Relaxed surfaces of BaRuO3 (P63/mmc)

Miller indices refer to the conventional cell with roughly a = 5.7 Å, c = 14.1 Å. A slab's termination, or an adsorbate's site, needn't be the most stable one. Unless it was free, the lattice is the bulk crystal's, which may come from another functional.

A (10-10) slab with N added as an adsorbate (Ba12NO36Ru12, net moment 2 μB), relaxed in RPBE with the first 37 atoms held:
61
Lattice="5.8384 0 0 0 14.3855 0 0 0 25.9123" pbc="T T F"
O 2.919 10.867 6.749
Ba 0 11.245 6.776
Ru 0 7.395 7.22
O 1.576 8.314 7.18
O 4.262 8.314 7.18
O 1.53 13.178 7.665
O 4.309 13.178 7.665
O 0 5.795 8.149
Ru 2.919 9.432 8.163
Ru 2.919 12.084 8.312
Ba 2.919 1.046 8.414
O 0 1.219 8.531
Ba 2.919 5.758 8.517
O 1.54 10.665 9.005
O 4.299 10.665 9.005
O 1.385 3.571 9.298
O 4.453 3.571 9.298
O 2.919 8.279 9.896
Ru 0 2.321 10.001
Ru 0 4.87 10.003
Ba 0 13.211 10.049
O 2.919 13.156 10.131
Ba 0 8.652 10.183
O 1.481 6.071 10.752
O 4.358 6.071 10.752
O 1.493 1.183 10.923
O 4.345 1.183 10.923
O 0 3.691 11.629
Ru 2.919 7.187 11.601
Ba 2.919 10.767 11.624
Ba 2.919 3.574 11.788
O 0 10.884 11.783
Ru 2.919 14.379 11.811
O 1.493 8.376 12.489
O 4.345 8.376 12.489
O 1.481 13.264 12.66
O 4.358 13.264 12.66
O 2.924 5.98 13.304
O 2.913 1.132 13.444
Ba 0 1.346 13.359
Ba 0.003 5.997 13.371
Ru 0.001 9.517 13.415
Ru 0.001 12.071 13.415
O 1.368 10.784 14.126
O 4.471 10.784 14.127
O 1.549 3.498 14.35
O 4.293 3.485 14.355
O 5.837 8.404 14.873
Ba 2.923 8.241 15.009
Ba 2.918 13.112 15.01
Ru 2.925 4.892 15.102
O 0.006 13.171 15.093
Ru 2.915 2.248 15.175
O 1.535 5.948 15.769
O 4.319 5.945 15.767
O 1.454 1.13 15.931
O 4.344 1.091 15.934
O 2.921 3.605 16.628
Ba 0.008 3.877 16.599
Ru 5.831 0.008 16.68
N 5.838 13.866 18.215

A (10-10) slab with O added as an adsorbate (Ba12O37Ru12, net moment 5.3 μB), relaxed in RPBE with the first 37 atoms held:
61
Lattice="5.8384 0 0 0 14.3855 0 0 0 25.9123" pbc="T T F"
O 2.919 10.867 6.749
Ba 0 11.245 6.776
Ru 0 7.395 7.22
O 1.576 8.314 7.18
O 4.262 8.314 7.18
O 1.53 13.178 7.665
O 4.309 13.178 7.665
O 0 5.795 8.149
Ru 2.919 9.432 8.163
Ru 2.919 12.084 8.312
Ba 2.919 1.046 8.414
O 0 1.219 8.531
Ba 2.919 5.758 8.517
O 1.54 10.665 9.005
O 4.299 10.665 9.005
O 1.385 3.571 9.298
O 4.453 3.571 9.298
O 2.919 8.279 9.896
Ru 0 2.321 10.001
Ru 0 4.87 10.003
Ba 0 13.211 10.049
O 2.919 13.156 10.131
Ba 0 8.652 10.183
O 1.481 6.071 10.752
O 4.358 6.071 10.752
O 1.493 1.183 10.923
O 4.345 1.183 10.923
O 0 3.691 11.629
Ru 2.919 7.187 11.601
Ba 2.919 10.767 11.624
Ba 2.919 3.574 11.788
O 0 10.884 11.783
Ru 2.919 14.379 11.811
O 1.493 8.376 12.489
O 4.345 8.376 12.489
O 1.481 13.264 12.66
O 4.358 13.264 12.66
Ba 5.827 1.422 13.3
O 2.902 5.984 13.288
Ba 5.805 6.009 13.375
Ru 0.009 9.503 13.407
Ru 0.028 12.088 13.404
O 2.955 1.105 13.473
O 1.403 10.737 14.079
O 4.498 10.796 14.115
O 1.481 3.501 14.363
O 4.17 3.486 14.376
O 5.818 8.414 14.884
Ba 2.91 8.261 15.038
Ba 2.944 12.931 15.045
Ru 2.834 4.93 15.086
O 0.272 13.034 15.146
Ru 2.846 2.226 15.231
O 1.459 6.013 15.737
O 4.243 5.971 15.763
O 1.338 1.097 15.874
O 4.402 1.477 16.238
Ru 5.619 0.017 16.378
O 2.783 3.673 16.622
Ba 5.746 3.947 16.633
O 4.528 13.397 17.339

A (10-10) slab with O added as an adsorbate (Ba12O37Ru12, net moment 3 μB), relaxed in RPBE with the first 37 atoms held:
61
Lattice="5.8384 0 0 0 14.3855 0 0 0 25.9123" pbc="T T F"
O 2.919 10.867 6.749
Ba 0 11.245 6.776
Ru 0 7.395 7.22
O 1.576 8.314 7.18
O 4.262 8.314 7.18
O 1.53 13.178 7.665
O 4.309 13.178 7.665
O 0 5.795 8.149
Ru 2.919 9.432 8.163
Ru 2.919 12.084 8.312
Ba 2.919 1.046 8.414
O 0 1.219 8.531
Ba 2.919 5.758 8.517
O 1.54 10.665 9.005
O 4.299 10.665 9.005
O 1.385 3.571 9.298
O 4.453 3.571 9.298
O 2.919 8.279 9.896
Ru 0 2.321 10.001
Ru 0 4.87 10.003
Ba 0 13.211 10.049
O 2.919 13.156 10.131
Ba 0 8.652 10.183
O 1.481 6.071 10.752
O 4.358 6.071 10.752
O 1.493 1.183 10.923
O 4.345 1.183 10.923
O 0 3.691 11.629
Ru 2.919 7.187 11.601
Ba 2.919 10.767 11.624
Ba 2.919 3.574 11.788
O 0 10.884 11.783
Ru 2.919 14.379 11.811
O 1.493 8.376 12.489
O 4.345 8.376 12.489
O 1.481 13.264 12.66
O 4.358 13.264 12.66
Ba 0 1.351 13.303
O 2.919 5.958 13.311
O 2.905 1.177 13.38
Ba 0.002 5.983 13.372
Ru 0.001 9.511 13.415
Ru 5.837 12.079 13.414
O 1.368 10.781 14.121
O 4.474 10.786 14.127
O 1.512 3.463 14.397
O 4.328 3.463 14.376
O 0 8.396 14.87
Ba 2.923 8.185 15.004
Ba 2.912 12.982 15.009
Ru 2.926 2.226 15.138
Ru 2.926 4.821 15.117
O 0.053 13.176 15.172
O 4.264 0.863 15.829
O 1.547 5.913 15.79
O 4.311 5.913 15.777
O 1.612 0.9 15.922
Ru 0.008 0.176 16.595
O 2.939 3.53 16.639
Ba 0.01 3.983 16.66
O 5.804 0.009 18.292

A (10-10) slab with Cl added as an adsorbate (Ba12ClO36Ru12, net moment 6.2 μB), relaxed in RPBE with the first 37 atoms held:
61
Lattice="5.8384 0 0 0 14.3855 0 0 0 25.9123" pbc="T T F"
O 2.919 10.867 6.749
Ba 0 11.245 6.776
Ru 0 7.395 7.22
O 1.576 8.314 7.18
O 4.262 8.314 7.18
O 1.53 13.178 7.665
O 4.309 13.178 7.665
O 0 5.795 8.149
Ru 2.919 9.432 8.163
Ru 2.919 12.084 8.312
Ba 2.919 1.046 8.414
O 0 1.219 8.531
Ba 2.919 5.758 8.517
O 1.54 10.665 9.005
O 4.299 10.665 9.005
O 1.385 3.571 9.298
O 4.453 3.571 9.298
O 2.919 8.279 9.896
Ru 0 2.321 10.001
Ru 0 4.87 10.003
Ba 0 13.211 10.049
O 2.919 13.156 10.131
Ba 0 8.652 10.183
O 1.481 6.071 10.752
O 4.358 6.071 10.752
O 1.493 1.183 10.923
O 4.345 1.183 10.923
O 0 3.691 11.629
Ru 2.919 7.187 11.601
Ba 2.919 10.767 11.624
Ba 2.919 3.574 11.788
O 0 10.884 11.783
Ru 2.919 14.379 11.811
O 1.493 8.376 12.489
O 4.345 8.376 12.489
O 1.481 13.264 12.66
O 4.358 13.264 12.66
Ba 5.831 1.412 13.267
O 2.922 5.979 13.288
Ba 5.82 6.025 13.364
Ru 0.004 9.506 13.404
Ru 0.021 12.082 13.406
O 2.947 1.096 13.49
O 1.401 10.74 14.083
O 4.483 10.786 14.106
O 1.538 3.495 14.331
O 4.22 3.459 14.421
O 5.823 8.411 14.877
Ba 2.917 8.277 15.042
Ba 2.893 12.894 14.992
Ru 2.862 4.935 15.086
Ru 2.856 2.226 15.227
O 0.187 13.008 15.213
O 1.474 6.007 15.725
O 4.265 5.976 15.769
O 1.279 1.165 15.923
Ru 5.616 0.091 16.325
O 4.258 1.363 16.32
O 2.789 3.685 16.621
Ba 5.78 3.968 16.639
Cl 4.324 13.03 17.768

A (10-10) slab with Cl added as an adsorbate (Ba12ClO36Ru12, net moment 6.5 μB), relaxed in RPBE with the first 37 atoms held:
61
Lattice="5.8384 0 0 0 14.3855 0 0 0 25.9123" pbc="T T F"
O 2.919 10.867 6.749
Ba 0 11.245 6.776
Ru 0 7.395 7.22
O 1.576 8.314 7.18
O 4.262 8.314 7.18
O 1.53 13.178 7.665
O 4.309 13.178 7.665
O 0 5.795 8.149
Ru 2.919 9.432 8.163
Ru 2.919 12.084 8.312
Ba 2.919 1.046 8.414
O 0 1.219 8.531
Ba 2.919 5.758 8.517
O 1.54 10.665 9.005
O 4.299 10.665 9.005
O 1.385 3.571 9.298
O 4.453 3.571 9.298
O 2.919 8.279 9.896
Ru 0 2.321 10.001
Ru 0 4.87 10.003
Ba 0 13.211 10.049
O 2.919 13.156 10.131
Ba 0 8.652 10.183
O 1.481 6.071 10.752
O 4.358 6.071 10.752
O 1.493 1.183 10.923
O 4.345 1.183 10.923
O 0 3.691 11.629
Ru 2.919 7.187 11.601
Ba 2.919 10.767 11.624
Ba 2.919 3.574 11.788
O 0 10.884 11.783
Ru 2.919 14.379 11.811
O 1.493 8.376 12.489
O 4.345 8.376 12.489
O 1.481 13.264 12.66
O 4.358 13.264 12.66
Ba 0.001 1.446 13.229
O 2.919 5.927 13.25
O 2.922 1.169 13.449
Ba 5.837 6.052 13.382
Ru 0 9.48 13.395
Ru 5.837 12.096 13.378
O 4.472 10.761 14.049
O 1.365 10.763 14.052
O 1.546 3.489 14.4
O 4.293 3.492 14.403
O 5.838 8.411 14.878
Ru 2.917 4.931 15.073
Ru 2.921 2.247 15.215
O 5.836 13.027 15.215
Ba 2.922 12.595 15.25
Ba 2.916 8.362 15.388
O 1.527 6.001 15.741
O 4.306 5.999 15.746
Ru 0.003 0.223 16.164
O 1.577 1.136 16.176
O 4.273 1.147 16.18
O 2.916 3.688 16.627
Ba 5.836 4.09 16.669
Cl 2.916 10.588 17.472
